Relaxed structures from a DFT study of these cases:
- an O vacancy with added H near the interface of amorphous HfO2 on amorphous InGaZnO4
- an O vacancy near the interface of amorphous HfO2 on amorphous InGaZnO4

They can include metastable forms and reference structures, such as a clean host or a free molecule. Learned potentials proposed many of the starting structures, and made any amorphous part.

A periodic cell (Ga20HHf40In20O159Zn20, charge +3), relaxed in r2SCAN:
260
Lattice="11 0 0 0 11 0 0 0 26.3517" pbc="T T T"
O 7.874 0.999 0.061
O 6.07 8.364 0.079
In 1.708 9.283 0.256
O 5.137 0.097 0.519
O 4.385 5.691 0.47
Ga 0.863 4.331 0.722
O 3.449 8.269 0.698
In 9.523 2.164 0.877
O 10.348 5.575 0.869
Zn 5.234 2.025 1.039
O 0.193 7.951 1.119
O 7.595 9.765 1.534
Zn 6.971 7.542 1.622
O 7.178 5.461 1.668
In 1.889 1.041 1.927
In 4.823 9.595 1.882
In 9.694 9.597 1.851
O 0.77 10.278 1.887
O 0.735 2.844 1.992
O 1.817 5.377 1.998
Zn 7.273 0.618 2.068
O 3.644 2.184 2.211
Ga 8.985 5.527 2.232
In 3.611 6.632 2.204
O 8.789 7.483 2.29
O 6.586 2.462 2.442
O 9.279 0.801 2.545
Ga 0.643 6.796 2.493
O 9.188 3.669 2.641
Zn 6.125 4.295 2.829
O 5.343 7.768 2.805
Zn 2.922 3.789 2.923
O 3.212 10.461 2.947
O 1.981 7.844 3.148
O 5.852 10.909 3.406
O 4.469 4.966 3.483
O 10.429 5.966 3.636
Ga 1.611 9.626 3.631
Zn 4.264 1.008 3.735
In 0.09 3.906 3.757
Zn 8.043 2.615 3.913
O 10.308 9.367 3.967
O 1.228 0.683 4.085
In 10.152 0.52 4.481
O 7.63 6.074 4.55
In 9.068 7.673 4.476
O 1.964 4.032 4.613
In 5.744 7.299 4.795
Ga 6.822 10.479 4.876
O 7.261 8.747 5.032
O 3.615 6.95 5.091
O 8.13 0.82 5.185
O 10.137 2.739 5.156
O 6.748 3.389 5.184
O 3.754 1.907 5.361
In 3.646 4.903 5.514
O 1.892 9.388 5.549
In 1.97 0.959 6.04
Ga 7.239 4.965 5.972
Zn 5.379 2.33 6.166
Ga 2.971 8.118 6.315
O 10.915 0.047 6.403
O 5.966 0.231 6.36
O 5.633 5.8 6.384
O 9.933 7.675 6.419
Zn 0.175 9.119 6.516
O 4.713 8.674 6.814
Ga 10.534 3.232 6.881
Ga 7.691 1.153 7.043
O 0.007 4.957 7.267
O 3.308 4.579 7.515
O 8.291 5.094 7.484
Ga 9.714 6.282 7.548
Ga 4.811 10.367 7.503
O 3.081 0.009 7.608
O 0.95 2.187 7.589
O 9.114 2.345 7.722
O 6.417 2.342 7.821
Zn 5.543 7.152 7.78
O 2.137 7.493 7.868
Zn 1.675 5.532 7.96
O 8.42 10.769 8.038
In 10.364 0.609 8.324
O 0.538 9.736 8.688
O 7.08 7.611 8.841
In 7.793 3.537 9.053
Ga 2.272 10.342 9.132
Zn 1.88 2.559 9.207
Ga 4.206 4.678 9.189
O 10.225 6.915 9.248
O 5.584 10.657 9.152
In 7.445 9.529 9.32
O 4.519 6.622 9.362
Zn 5.434 1.684 9.48
O 3.813 2.871 9.564
O 6.066 4.57 9.725
Ga 2.819 7.44 9.696
O 2.312 5.598 9.897
Ga 10.809 8.585 9.94
O 3.503 9.206 9.902
O 2.094 0.724 10.278
O 10.39 1.092 10.287
O 9.345 4.038 10.358
O 7.306 1.953 10.459
In 6.417 6.485 10.509
Ga 9.741 5.782 10.65
O 9.212 9.384 10.629
O 1.288 8.034 10.906
O 1.31 3.233 10.991
Ga 4.718 10.168 11.052
O 6.556 9.481 11.334
In 8.747 0.74 11.387
O 4.825 1.042 11.388
O 8.309 6.6 11.404
Ga 1.9 5.025 11.628
Zn 0.73 0.403 11.656
In 3.116 2.192 11.653
O 0.054 5.431 11.897
O 3.539 4.225 12.033
H 6.782 10.185 12
Zn 6.265 2.266 12.109
In 10.427 3.315 12.101
O 5.34 6.713 12.249
In 8.873 8.284 12.458
O 0.077 9.761 12.514
O 4.307 9.546 12.735
O 7.251 0.582 12.856
O 10.235 1.38 12.897
Ga 4.831 5.116 12.914
Ga 1.129 8.177 12.851
O 2.165 0.992 13.156
O 6.095 3.788 13.209
O 2.083 6.449 13.153
Zn 5.626 8.262 13.435
O 10.479 7.446 13.52
O 1.024 3.69 13.672
O 9.509 4.384 13.939
O 7.532 8.189 13.965
Zn 3.162 10.377 13.966
Zn 10.195 10.583 13.961
Hf 0.147 5.594 14.107
O 2.028 8.678 14.484
Hf 1.126 1.964 14.648
O 4.401 5.34 14.726
Hf 6.998 0.834 14.82
O 5.166 1.898 14.912
Hf 3.115 6.99 15.105
Zn 8.27 6.887 15.185
O 8.716 10.823 15.171
Hf 5.803 3.884 15.328
O 4.838 8.091 15.265
O 0.473 0.006 15.381
O 7.603 2.625 15.521
O 1.575 5.716 15.643
O 10.369 2.316 15.689
O 3.126 10.809 15.839
O 7.186 5.295 15.899
O 9.977 5.967 15.88
O 2.407 2.454 16.046
Hf 9.149 3.967 15.983
O 5.887 10.669 15.983
Hf 4.369 1.21 16.648
Hf 9.851 0.585 16.682
Hf 1.583 9.695 16.707
Hf 5.954 8.79 16.806
O 7.718 7.863 16.851
O 2.528 7.758 17.022
O 10.915 8.205 17.041
O 4.953 3.438 17.067
Hf 0.657 6.321 17.347
O 0.048 4.15 17.397
Hf 1.916 3.324 17.808
O 5.213 7.194 17.847
O 8.496 4.398 17.869
O 0.178 10.726 17.896
Hf 6.994 5.902 18.031
O 8.641 10.295 17.993
O 5.801 1.181 18.128
O 9.366 1.775 18.236
Hf 9.287 8.439 18.207
O 2.722 10.181 18.289
O 3.387 2.006 18.439
O 2.156 5.219 18.552
O 5.412 9.593 18.671
O 0.931 2.188 19.042
Hf 3.69 8.312 19.02
Hf 5.256 2.985 19.158
Hf 9.957 3.536 19.16
O 10.598 6.165 19.164
O 8.145 7.043 19.234
O 5.996 4.852 19.271
Hf 9.864 0.25 19.639
O 1.728 7.765 19.672
Hf 2.582 0.656 19.838
Hf 6.229 0.114 19.87
O 10.132 9.03 19.905
O 6.863 2.277 20.224
O 8.705 4.538 20.421
Hf 1.369 5.81 20.38
O 4.568 1.125 20.504
O 4.293 7.341 20.643
O 8.14 10.81 20.631
O 0.685 0.06 20.666
O 9.746 2.017 20.747
O 0.353 4.114 20.743
O 3.087 9.778 20.67
O 4.271 3.758 20.812
Hf 9.261 6.414 20.931
Hf 0.868 9.034 21.107
O 2.325 1.986 21.448
O 6.006 9.84 21.588
Hf 7.553 3.456 21.705
Hf 4.577 5.602 21.741
O 0.136 6.985 21.701
O 8.019 7.708 21.84
Hf 0.424 2.266 21.854
O 2.471 5.82 22.039
O 6.515 5.176 22.133
Hf 4.142 2.268 22.398
Hf 4.198 9.174 22.37
Hf 7.976 9.656 22.368
O 10.134 9.518 22.537
O 2.117 8.578 22.659
O 8.923 5.473 22.804
O 4.004 0.159 22.906
O 6.168 2.384 22.904
O 5.079 7.319 23.139
O 8.71 2.823 23.254
O 4.13 4.231 23.277
O 0.603 0.81 23.435
O 0.42 3.386 23.519
Hf 7.236 6.653 23.535
Hf 1.516 6.875 23.523
O 8.514 0.048 23.961
O 7.303 8.673 24.08
O 3.285 2.071 24.358
Hf 9.688 4.345 24.354
Hf 10.409 10.398 24.362
O 6.114 0.249 24.606
Hf 7.312 1.928 24.586
O 0.047 5.977 24.599
O 3.967 9.213 24.558
O 2.941 6.291 24.744
Hf 4.117 0.195 24.946
O 5.887 5.758 24.874
O 0.596 8.577 24.892
Hf 1.202 2.026 25.006
O 8.479 6.27 25.204
Hf 4.015 4.294 25.258
Hf 4.593 7.366 25.361
O 8.255 3.527 25.637
O 5.585 3.03 25.766
Hf 7.282 9.963 25.783
O 10.783 0.771 25.901
O 10.757 3.31 25.919
Hf 10.119 7.243 25.875
O 9.295 9.226 25.904
O 2.259 3.657 26.043
O 2.356 0.346 26.14
Zn 6.908 4.809 26.228

A periodic cell (Ga20HHf40In20O159Zn20, charge +2, net moment 1 μB), relaxed in r2SCAN:
260
Lattice="11 0 0 0 11 0 0 0 26.3517" pbc="T T T"
O 7.909 1.027 0.061
O 6.083 8.398 0.075
In 1.735 9.326 0.224
O 4.381 5.711 0.446
O 5.187 0.108 0.504
Ga 0.89 4.349 0.725
O 3.457 8.286 0.682
In 9.565 2.162 0.9
O 10.395 5.603 0.869
Zn 5.257 2.038 1.018
O 0.237 7.972 1.116
O 7.641 9.774 1.532
Zn 7.017 7.539 1.582
O 7.213 5.46 1.66
In 1.921 1.066 1.924
In 4.862 9.591 1.851
In 9.726 9.594 1.861
O 0.786 10.307 1.86
O 0.764 2.853 1.984
O 1.856 5.377 2.012
Zn 7.292 0.604 2.078
O 3.687 2.199 2.222
Ga 9.023 5.53 2.231
In 3.644 6.633 2.195
O 8.819 7.478 2.308
O 6.631 2.445 2.405
Ga 0.678 6.802 2.488
O 9.286 0.849 2.624
O 9.241 3.679 2.642
Zn 6.181 4.261 2.817
O 5.383 7.762 2.763
Zn 2.999 3.816 2.938
O 3.242 10.483 2.868
O 2.017 7.845 3.162
O 5.886 10.882 3.434
O 4.553 4.959 3.503
O 10.481 5.954 3.641
Ga 1.655 9.644 3.588
Zn 4.288 0.988 3.73
In 0.143 3.883 3.776
Zn 8.146 2.508 3.859
O 10.364 9.329 3.937
O 1.259 0.672 4.087
O 7.687 6.001 4.508
In 9.14 7.642 4.508
In 10.225 0.428 4.576
O 2.032 4.037 4.618
In 5.82 7.172 4.71
Ga 6.864 10.403 4.888
O 3.724 6.899 5.045
O 7.292 8.663 5.015
O 8.207 0.707 5.22
O 10.23 2.679 5.176
O 6.851 3.253 5.157
O 3.801 1.795 5.413
O 2.097 9.503 5.465
In 3.663 4.872 5.597
Ga 7.303 4.854 5.896
In 2.058 0.711 6.069
Zn 5.473 2.209 6.132
Ga 3.057 8.114 6.203
O 6.056 0.154 6.402
O 5.676 5.638 6.354
O 9.964 7.601 6.451
O 0.004 10.85 6.497
Zn 0.419 8.902 6.708
O 4.776 8.611 6.823
Ga 10.681 3.142 6.899
Ga 7.808 1.065 7.063
O 0.143 4.854 7.346
O 8.38 4.99 7.389
Ga 9.823 6.166 7.539
O 1.849 7.549 7.459
O 1.049 2.032 7.601
O 3.282 4.541 7.64
Ga 4.928 10.276 7.565
O 9.238 2.258 7.736
Zn 5.676 7.085 7.675
O 3.208 10.919 7.732
O 6.512 2.281 7.819
Zn 1.759 5.726 8.099
O 8.53 10.72 8.09
In 10.472 0.523 8.447
O 7.281 7.425 8.664
O 0.664 9.675 8.828
In 7.861 3.536 8.906
Zn 2.162 2.538 9.033
O 4.632 6.581 9.244
Ga 2.416 10.181 9.237
O 5.763 10.596 9.187
Ga 4.271 4.674 9.268
O 10.406 6.698 9.274
In 7.655 9.334 9.275
Zn 5.611 1.605 9.544
O 4.004 2.816 9.643
Ga 0.016 8.357 9.947
O 6.168 4.577 9.987
O 3.678 9.052 9.965
O 2.538 5.588 10.106
O 2.116 0.623 10.302
O 9.262 4.034 10.33
O 10.232 1.096 10.442
O 7.317 2.128 10.543
In 6.415 6.702 10.506
Ga 3.291 7.288 10.513
O 9.387 9.019 10.501
Ga 9.695 5.754 10.723
O 1.454 3.176 10.823
O 1.472 7.984 11.047
Ga 5.011 9.936 10.998
O 6.586 8.886 11.101
O 4.913 0.847 11.394
O 8.23 6.455 11.535
Zn 0.671 0.268 11.613
In 3.16 2.037 11.626
In 8.471 0.712 11.663
In 10.555 3.046 11.689
Zn 6.762 3.538 11.691
Ga 1.888 4.874 11.742
O 0.021 5.232 11.875
O 4.666 6.802 11.923
H 5.656 0.952 12.12
O 3.502 4.01 12.27
In 8.723 8.379 12.409
O 0.034 9.737 12.566
O 4.351 9.565 12.694
Ga 1.007 8.121 12.893
O 6.798 1.02 12.987
O 10.141 1.46 13.006
Ga 4.582 5.269 12.968
O 2.062 0.978 13.106
O 6.278 4.495 13.22
O 2.025 6.335 13.199
O 10.378 7.331 13.376
Zn 5.539 8.308 13.447
O 0.845 3.649 13.624
O 7.319 7.791 13.787
Zn 3.042 10.325 13.8
Zn 9.955 10.579 13.892
O 9.217 4.613 14.009
Zn 7.764 5.929 13.976
Hf 0.05 5.537 14.123
O 1.934 8.637 14.45
Hf 0.917 1.923 14.596
O 4.309 5.398 14.787
Hf 6.766 1.004 14.929
O 8.484 10.939 15.134
Hf 3.011 7.024 15.175
O 4.952 2.121 15.292
O 4.756 8.079 15.254
O 0.259 10.971 15.323
O 7.467 2.767 15.546
Hf 5.733 4.038 15.503
O 2.941 10.77 15.635
O 10.228 2.373 15.719
O 1.576 5.66 15.701
O 7.21 5.369 15.869
O 10.1 5.887 15.973
O 5.657 10.678 15.98
O 2.188 2.354 16.074
Hf 9.043 4.093 16.107
Hf 9.705 0.601 16.654
Hf 1.459 9.761 16.659
Hf 4.101 0.984 16.767
Hf 5.878 8.79 16.797
O 7.555 7.835 16.965
O 2.436 7.884 17.025
O 10.83 8.249 17.026
Hf 0.574 6.359 17.337
O 5.367 4.215 17.405
O 10.897 4.125 17.542
Hf 1.774 3.343 17.778
O 5.053 7.264 17.881
O 0.119 10.787 17.851
O 8.301 4.402 17.972
O 8.583 10.289 17.959
O 5.732 1.321 18.095
Hf 6.776 5.927 18.072
O 2.801 10.534 18.094
Hf 9.16 8.39 18.166
O 9.288 1.77 18.252
O 3.439 2.274 18.386
O 2.089 5.238 18.53
O 5.374 9.689 18.651
O 0.967 2.118 19.055
Hf 3.649 8.424 19.051
Hf 5.253 3.158 19.202
Hf 9.82 3.523 19.218
O 10.55 6.265 19.172
O 8.064 7.017 19.273
Hf 9.844 0.237 19.612
O 5.864 5.178 19.709
O 1.72 7.822 19.659
Hf 6.198 0.216 19.815
Hf 2.55 0.795 19.822
O 10.077 9.047 19.871
O 6.85 2.407 20.215
Hf 1.326 5.828 20.347
O 4.544 1.212 20.474
O 8.689 4.591 20.492
O 0.667 0.083 20.646
O 3.046 9.877 20.578
O 8.098 10.87 20.595
O 0.327 4.117 20.704
O 4.319 7.536 20.67
O 9.728 2.009 20.75
O 4.176 3.771 20.816
Hf 9.226 6.486 20.926
Hf 0.821 9.072 21.082
O 2.295 2.022 21.482
Hf 4.68 5.653 21.577
O 5.986 9.93 21.565
O 0.131 7.013 21.698
Hf 7.53 3.522 21.764
Hf 0.391 2.293 21.864
O 2.527 5.895 21.938
O 7.987 7.772 21.852
O 6.521 5.198 22.276
Hf 4.195 9.2 22.324
Hf 7.938 9.725 22.347
Hf 4.136 2.323 22.393
O 10.117 9.567 22.514
O 2.116 8.626 22.609
O 8.934 5.547 22.834
O 3.988 0.198 22.887
O 6.173 2.396 22.91
O 5.108 7.386 23.12
O 4.163 4.289 23.226
O 8.736 2.865 23.254
O 0.601 0.846 23.434
O 0.426 3.429 23.517
Hf 1.552 6.899 23.455
Hf 7.251 6.715 23.57
O 8.524 0.106 23.949
O 7.313 8.747 24.084
Hf 10.411 10.427 24.348
O 3.305 2.128 24.352
Hf 9.704 4.398 24.361
O 3.963 9.25 24.538
O 6.131 0.286 24.596
Hf 7.342 1.959 24.589
O 0.088 6.017 24.579
O 2.962 6.319 24.699
Hf 4.136 0.229 24.913
O 5.904 5.821 24.893
O 0.62 8.624 24.868
Hf 1.213 2.059 25.003
Hf 4.023 4.329 25.201
O 8.51 6.335 25.234
Hf 4.592 7.402 25.339
O 8.263 3.574 25.622
O 5.598 3.069 25.757
Hf 7.297 10 25.781
O 10.805 0.79 25.898
O 10.766 3.33 25.925
Hf 10.171 7.28 25.862
O 9.319 9.256 25.895
O 2.267 3.698 26.015
O 2.387 0.395 26.126
Zn 6.89 4.815 26.229

A periodic cell (Ga20HHf40In20O159Zn20, net moment 1 μB), relaxed in r2SCAN:
260
Lattice="11 0 0 0 11 0 0 0 26.3517" pbc="T T T"
O 7.876 1.076 0.046
O 6.041 8.416 0.09
In 1.71 9.338 0.232
O 4.355 5.717 0.407
O 5.176 0.106 0.463
Ga 0.844 4.346 0.719
O 3.428 8.289 0.654
O 10.354 5.6 0.85
In 9.555 2.148 0.91
Zn 5.235 2.043 0.998
O 0.211 7.965 1.129
O 7.614 9.802 1.523
Zn 6.963 7.508 1.577
O 7.173 5.444 1.659
In 4.854 9.585 1.823
In 1.895 1.061 1.922
In 9.69 9.57 1.868
O 0.755 10.302 1.86
O 0.716 2.831 1.961
O 1.819 5.366 2.006
Zn 7.268 0.613 2.091
O 3.662 2.194 2.212
Ga 8.988 5.524 2.208
In 3.627 6.612 2.162
O 8.768 7.47 2.291
O 6.613 2.437 2.368
Ga 0.662 6.802 2.504
O 9.262 0.851 2.636
O 9.22 3.678 2.62
O 5.337 7.757 2.771
O 3.227 10.472 2.834
Zn 6.189 4.232 2.879
Zn 3.004 3.819 2.953
O 2.019 7.835 3.154
O 5.857 10.866 3.423
O 4.541 4.975 3.478
O 10.445 5.952 3.63
Ga 1.666 9.632 3.59
Zn 4.261 0.975 3.722
In 0.113 3.87 3.77
Zn 8.171 2.47 3.854
O 10.31 9.289 3.933
O 1.249 0.61 4.091
O 7.632 5.959 4.501
In 9.082 7.609 4.515
In 10.207 0.379 4.577
O 2 3.988 4.611
In 5.743 7.095 4.713
Ga 6.824 10.352 4.877
O 7.229 8.607 5.008
O 10.184 2.632 5.143
O 6.819 3.223 5.076
O 3.657 6.789 5.112
O 8.184 0.64 5.216
O 3.764 1.752 5.416
O 2.098 9.441 5.473
In 3.627 4.753 5.67
Ga 7.274 4.796 5.886
In 2.05 0.638 6.09
Zn 5.46 2.174 6.1
Ga 3.031 8.044 6.243
O 6.019 0.102 6.389
O 5.638 5.538 6.388
O 9.938 7.547 6.455
O 10.992 10.787 6.486
Zn 0.395 8.845 6.714
O 4.76 8.529 6.843
Ga 10.646 3.083 6.876
Ga 7.802 0.995 7.058
O 0.152 4.793 7.291
O 8.384 4.903 7.351
Ga 9.818 6.088 7.524
O 1.823 7.511 7.514
O 1.034 1.979 7.586
Ga 4.92 10.205 7.566
O 9.232 2.184 7.728
Zn 5.665 7.001 7.697
O 6.518 2.239 7.765
O 3.179 4.421 7.777
O 3.205 10.858 7.77
O 8.529 10.639 8.072
Zn 1.696 5.71 8.207
In 10.47 0.467 8.431
O 7.312 7.286 8.648
Zn 2.264 2.791 8.781
O 0.681 9.639 8.822
In 7.82 3.497 8.908
O 10.519 6.583 9.246
In 7.682 9.21 9.233
O 5.79 10.499 9.168
O 4.638 6.478 9.271
Ga 2.439 10.088 9.273
Ga 4.309 4.591 9.379
Zn 5.683 1.494 9.487
O 4.064 2.679 9.599
Ga 0.078 8.266 9.905
O 3.728 8.953 9.967
O 6.172 4.48 10.082
O 9.341 4.038 10.173
O 2.527 5.528 10.193
O 10.194 1.006 10.429
O 9.432 8.851 10.426
O 2.172 0.373 10.509
O 7.377 2.03 10.462
In 6.462 6.601 10.524
Ga 3.3 7.217 10.563
O 1.516 3.05 10.708
Ga 9.752 5.724 10.735
O 6.595 8.755 11.046
Ga 5.042 9.82 11.025
O 1.501 7.977 11.067
O 5.045 0.738 11.386
In 10.542 2.898 11.421
In 3.236 1.906 11.504
Zn 0.616 0.172 11.577
In 8.319 0.422 11.572
O 8.288 6.392 11.577
Ga 1.899 4.642 11.773
Zn 6.752 3.242 11.854
O 0.047 5.096 11.873
O 4.69 6.785 11.931
H 5.686 0.944 12.127
O 3.646 3.945 12.119
In 8.775 8.456 12.408
O 0.018 9.713 12.62
O 4.427 9.519 12.762
Ga 4.616 5.234 12.903
Ga 1.038 8.154 12.93
O 6.928 1.509 13.019
O 10.716 1.535 13.01
O 6.311 4.501 13.24
O 2.582 1.022 13.296
O 2.045 6.487 13.322
O 10.415 7.277 13.301
O 1.285 3.827 13.548
Zn 5.609 8.238 13.482
Zn 7.881 5.857 13.744
O 7.384 7.732 13.753
Zn 10.125 10.758 13.913
O 9.336 4.559 14.042
Hf 0.134 5.532 14.102
Zn 3.265 10.29 14.059
Hf 1.279 2.05 14.429
O 1.859 8.757 14.569
O 4.266 5.476 14.721
Hf 6.999 1.12 14.927
Hf 2.94 7.07 15.202
O 8.686 10.988 15.172
O 5.309 2.318 15.301
O 4.697 8.132 15.265
O 0.438 0.245 15.4
Hf 5.672 4.287 15.493
O 8.129 2.485 15.83
O 10.85 2.751 15.842
O 7.296 5.351 15.761
O 1.616 5.612 15.811
O 5.78 10.8 15.814
O 2.618 2.461 15.933
O 10.182 6.038 15.914
O 3.106 10.673 15.964
Hf 9.129 4.313 16.18
Hf 9.78 1.148 16.492
Hf 4.243 1.19 16.658
Hf 1.246 9.76 16.672
Hf 5.738 8.966 16.793
O 7.442 8.033 16.938
O 2.329 7.878 17.058
O 10.738 8.281 17.116
O 5.336 4.383 17.401
Hf 0.556 6.437 17.414
Hf 1.669 3.362 17.524
O 10.829 4.335 17.618
O 10.396 10.649 17.724
O 5.002 7.414 17.932
O 5.75 1.5 18.034
O 8.264 4.636 17.993
Hf 6.733 6.107 18.15
Hf 8.983 8.762 18.131
O 9.256 1.98 18.259
O 3.379 2.314 18.319
O 2.156 10.35 18.312
O 2.064 5.163 18.549
O 4.976 9.968 18.481
O 7.883 10.423 18.486
O 0.923 2.046 18.75
Hf 3.468 8.519 19.017
Hf 5.17 3.245 19.169
O 8.093 7.208 19.212
Hf 9.782 3.763 19.282
O 10.544 6.155 19.29
Hf 9.647 0.422 19.608
Hf 6.256 0.281 19.724
Hf 2.475 0.862 19.742
O 5.817 5.321 19.73
O 1.602 7.806 19.66
O 9.945 9.073 19.921
O 6.789 2.51 20.162
O 4.5 1.284 20.385
Hf 1.335 5.791 20.361
O 8.6 4.764 20.534
O 0.485 0.199 20.619
O 4.21 7.628 20.647
O 2.931 9.947 20.598
O 9.648 2.201 20.731
O 0.354 4.078 20.735
O 4.12 3.85 20.793
O 8.069 0.17 20.869
Hf 9.22 6.655 20.915
Hf 0.735 9.15 21.048
O 2.217 2.04 21.417
O 5.945 9.939 21.419
Hf 4.648 5.744 21.586
Hf 7.495 3.549 21.74
O 0.115 7.057 21.727
O 7.898 7.842 21.846
Hf 0.316 2.274 21.88
O 2.51 5.955 21.966
Hf 4.146 9.243 22.25
Hf 4.09 2.353 22.326
O 6.487 5.219 22.288
Hf 7.87 9.793 22.367
O 10.057 9.569 22.545
O 2.046 8.706 22.592
O 3.991 0.241 22.835
O 8.93 5.647 22.85
O 6.13 2.435 22.878
O 5.06 7.409 23.068
O 8.709 2.896 23.227
O 4.122 4.312 23.203
O 0.569 0.838 23.442
Hf 1.504 6.978 23.445
O 0.386 3.424 23.522
Hf 7.232 6.745 23.558
O 8.495 0.131 23.987
O 7.228 8.789 24.093
O 3.243 2.141 24.298
Hf 9.668 4.436 24.342
Hf 10.373 10.426 24.366
O 3.943 9.284 24.493
O 6.101 0.324 24.561
Hf 7.305 2.002 24.568
O 0.067 6.039 24.582
O 2.926 6.363 24.686
Hf 4.107 0.259 24.868
O 5.872 5.867 24.869
O 0.592 8.642 24.881
Hf 1.176 2.069 25
Hf 3.968 4.355 25.17
O 8.469 6.39 25.243
Hf 4.559 7.437 25.3
O 8.191 3.642 25.559
O 5.539 3.084 25.728
Hf 7.253 10.041 25.784
O 10.785 0.793 25.911
O 10.707 3.337 25.914
Hf 10.14 7.286 25.869
O 9.281 9.264 25.896
O 2.221 3.711 25.995
O 2.37 0.407 26.11
Zn 6.806 4.835 26.228
